Relaxed surfaces of ScZr3N3 (Pm-3m)

Miller indices refer to the conventional cell with roughly a = 4.6 Å. A slab's termination, or an adsorbate's site, needn't be the most stable one. Unless it was free, the lattice is the bulk crystal's, which may come from another functional.

A (100) slab (9 N, 3 Sc and 9 Zr atoms, net moment 0.7 μB), relaxed in r2SCAN with the first 7 atoms held:
21
Lattice="4.5624 0 0 0 4.5624 0 0 0 26.4061" pbc="T T F"
Sc 0 0 12.062
N 2.281 0 12.062
N 0 2.281 12.062
Zr 2.281 2.281 12.062
N 0 0 14.344
Zr 2.281 0 14.344
Zr 0 2.281 14.344
N 2.281 0 7.426
N 0 2.281 7.426
Zr 2.281 2.281 7.465
Sc 0 0 7.557
N 0 0 9.719
Zr 2.281 0 9.789
Zr 0 2.281 9.789
Sc 0 0 16.58
N 2.281 0 16.594
N 0 2.281 16.594
Zr 2.281 2.281 16.615
Zr 2.281 0 18.756
Zr 0 2.281 18.756
N 0 0 18.957
